Relaxed surfaces of Fe2O3 (R-3c)

Miller indices refer to the conventional cell with roughly a = 5.0 Å, c = 13.7 Å. A slab's termination, or an adsorbate's site, needn't be the most stable one. Unless it was free, the lattice is the bulk crystal's, which may come from another functional.

A (0001) slab (12 Fe and 18 O atoms), relaxed in r2SCAN:
30
Lattice="5.0081 0 0 -2.504 4.3371 0 0 0 27.2827" pbc="T T F"
Fe 0 0 7.589
O 3.256 0.057 7.915
O 0.925 1.489 7.915
O 3.331 2.791 7.915
Fe 0 2.891 8.81
Fe 2.504 1.446 9.223
O -0.785 1.54 10.189
O 1.563 2.887 10.189
O -0.778 4.247 10.189
Fe 0 0 11.058
Fe 0 2.891 11.652
O 0.766 1.337 12.497
O -1.73 3.005 12.497
O 0.963 4.333 12.497
Fe 2.504 1.446 13.32
Fe 0 0 13.962
O 1.738 0.109 14.786
O 4.045 1.45 14.786
O 1.73 2.778 14.786
Fe 0 2.891 15.63
Fe 2.504 1.446 16.225
O 0.778 1.536 17.094
O -1.563 2.896 17.094
O 0.785 4.243 17.094
Fe 0 0 18.06
Fe 0 2.891 18.473
O -0.752 1.389 19.368
O 1.677 2.992 19.368
O -0.925 4.294 19.368
Fe 2.504 1.446 19.694
